Relaxed point defects in Hf3Ni4Ge4 (Immm)

Each is one defect in a periodic cell, named by the atoms that it adds and removes. Nearby atoms may have rearranged, and its site needn't be the most stable one. Unless it was free, the lattice is the bulk crystal's, which may come from another functional.

One Hf vacancy (Ge20Hf14Ni20), relaxed in r2SCAN:
54
Lattice="-5.8358 3.2355 -6.4126 -5.8358 3.2355 6.4126 -3.8906 12.942 0" pbc="T T T"
Hf -5.836 6.454 -4.779
Hf -9.727 12.959 -4.779
Ni -7.783 4.534 -4.114
Ni -7.786 8.412 -4.148
Ni -7.776 11.001 -4.148
Ni -7.779 14.879 -4.114
Ge -5.836 3.235 -3.788
Ge -9.721 9.721 -3.681
Ge -5.841 9.692 -3.681
Ge -7.783 6.478 -2.731
Ge -7.779 12.935 -2.731
Ni -5.83 5.157 -2.309
Ni -9.724 7.776 -2.304
Ni -5.839 7.758 -2.27
Ni -5.838 11.637 -2.304
Ni -9.723 11.655 -2.27
Ni -9.732 14.256 -2.309
Hf -3.894 3.214 -1.646
Hf -7.781 9.707 -1.635
Hf -11.668 16.199 -1.646
Ge -1.846 1.866 0
Ge -5.827 4.54 0
Ge -1.975 4.496 0
Hf -7.768 6.475 0
Hf -3.881 6.511 0
Ge -9.823 8.337 0
Ge -5.851 8.435 0
Ge -9.712 10.978 0
Ge -5.739 11.076 0
Hf -11.682 12.902 0
Hf -7.794 12.938 0
Ge -13.587 14.917 0
Ge -9.735 14.873 0
Ge -13.716 17.547 0
Hf -3.894 3.214 1.646
Hf -7.781 9.707 1.635
Hf -11.668 16.199 1.646
Ni -5.83 5.157 2.309
Ni -9.724 7.776 2.304
Ni -5.839 7.758 2.27
Ni -5.838 11.637 2.304
Ni -9.723 11.655 2.27
Ni -9.732 14.256 2.309
Ge -7.783 6.478 2.731
Ge -7.779 12.935 2.731
Ge -9.721 9.721 3.681
Ge -5.841 9.692 3.681
Ge -5.836 3.235 3.788
Ni -7.783 4.534 4.114
Ni -7.786 8.412 4.148
Ni -7.776 11.001 4.148
Ni -7.779 14.879 4.114
Hf -5.836 6.454 4.779
Hf -9.727 12.959 4.779

One Ni vacancy (Ge20Hf15Ni19), relaxed in r2SCAN:
54
Lattice="-5.8358 3.2355 -6.4126 -5.8358 3.2355 6.4126 -3.8906 12.942 0" pbc="T T T"
Hf -9.735 16.175 -6.38
Hf -5.832 6.411 -4.755
Hf -9.734 12.941 -4.767
Ni -7.813 4.505 -4.192
Ni -7.779 8.388 -4.1
Ni -7.778 10.993 -4.149
Ni -7.801 14.894 -4.145
Ge -9.721 9.697 -3.663
Ge -5.835 9.701 -3.672
Ge -5.838 3.347 -3.634
Ge -7.709 6.366 -2.71
Ge -7.789 12.948 -2.747
Ni -9.694 7.742 -2.291
Ni -5.834 7.723 -2.291
Ni -9.728 11.646 -2.265
Ni -5.846 11.652 -2.273
Ni -9.728 14.257 -2.287
Hf -3.897 3.284 -1.655
Hf -11.665 16.217 -1.657
Hf -7.776 9.703 -1.645
Ge -5.827 4.583 -0.075
Ge -1.968 1.942 -0.025
Ge -1.92 4.519 0.031
Hf -7.791 6.466 0.017
Hf -3.859 6.47 0.024
Ge -9.72 8.404 -0.03
Ge -5.834 8.391 -0.014
Ge -9.733 10.991 0.018
Ge -5.845 10.999 0.002
Hf -11.657 12.953 0.004
Hf -7.803 12.95 -0.012
Ge -13.602 14.892 -0.012
Ge -9.726 14.914 -0.008
Ge -13.629 17.468 0.006
Hf -11.654 16.195 1.649
Hf -3.891 3.241 1.661
Hf -7.791 9.696 1.662
Ni -9.699 7.745 2.222
Ni -5.831 5.163 2.26
Ni -5.824 7.762 2.276
Ni -9.734 11.615 2.31
Ni -5.814 11.65 2.27
Ni -9.731 14.231 2.27
Ge -7.772 6.465 2.741
Ge -7.791 12.919 2.724
Ge -9.792 9.603 3.713
Ge -5.837 9.713 3.684
Ge -9.721 16.169 3.698
Ni -7.787 4.529 4.136
Ni -7.804 10.985 4.133
Ni -7.772 14.87 4.142
Ni -7.778 8.409 4.166
Hf -5.835 6.466 4.773
Hf -9.729 12.937 4.766

One Ge vacancy (Ge19Hf15Ni20), relaxed in r2SCAN:
54
Lattice="-5.8358 3.2355 -6.4126 -5.8358 3.2355 6.4126 -3.8906 12.942 0" pbc="T T T"
Hf -5.836 3.235 -5.181
Hf -5.846 6.531 -4.773
Hf -9.717 12.882 -4.773
Ni -7.795 8.415 -4.175
Ni -7.768 10.998 -4.175
Ni -7.781 4.524 -4.121
Ni -7.782 14.889 -4.121
Ge -9.726 9.731 -3.707
Ge -5.836 9.682 -3.707
Ge -7.792 6.473 -2.741
Ge -7.771 12.94 -2.741
Ni -5.838 5.119 -2.42
Ni -9.724 14.294 -2.42
Ni -9.728 7.788 -2.325
Ni -5.842 7.762 -2.276
Ni -5.835 11.625 -2.325
Ni -9.72 11.651 -2.276
Hf -3.978 3.221 -1.754
Hf -11.584 16.192 -1.754
Hf -7.781 9.707 -1.663
Ge -5.835 4.548 -0.053
Ge -9.727 14.865 -0.053
Ge -1.899 1.908 -0.028
Ge -1.979 4.5 -0.033
Hf -7.79 6.475 -0.008
Hf -3.883 6.493 -0.025
Ge -9.791 8.369 -0.017
Ge -5.847 8.422 -0.013
Ge -9.715 10.991 -0.013
Ge -5.771 11.044 -0.017
Hf -11.679 12.92 -0.025
Hf -7.772 12.938 -0.008
Ge -13.583 14.913 -0.033
Ge -13.663 17.505 -0.028
Hf -3.907 3.231 1.622
Hf -7.781 9.707 1.631
Hf -11.656 16.182 1.622
Ni -5.835 5.161 2.272
Ni -9.727 7.756 2.3
Ni -5.855 7.759 2.258
Ni -9.707 11.654 2.258
Ni -5.835 11.657 2.3
Ni -9.728 14.252 2.272
Ge -7.786 6.471 2.725
Ge -7.776 12.942 2.725
Ge -5.836 3.235 3.739
Ge -9.73 9.703 3.667
Ge -5.833 9.71 3.667
Ni -7.765 4.525 4.098
Ni -7.767 8.415 4.128
Ni -7.795 10.998 4.128
Ni -7.798 14.888 4.098
Hf -5.834 6.455 4.759
Hf -9.728 12.958 4.759
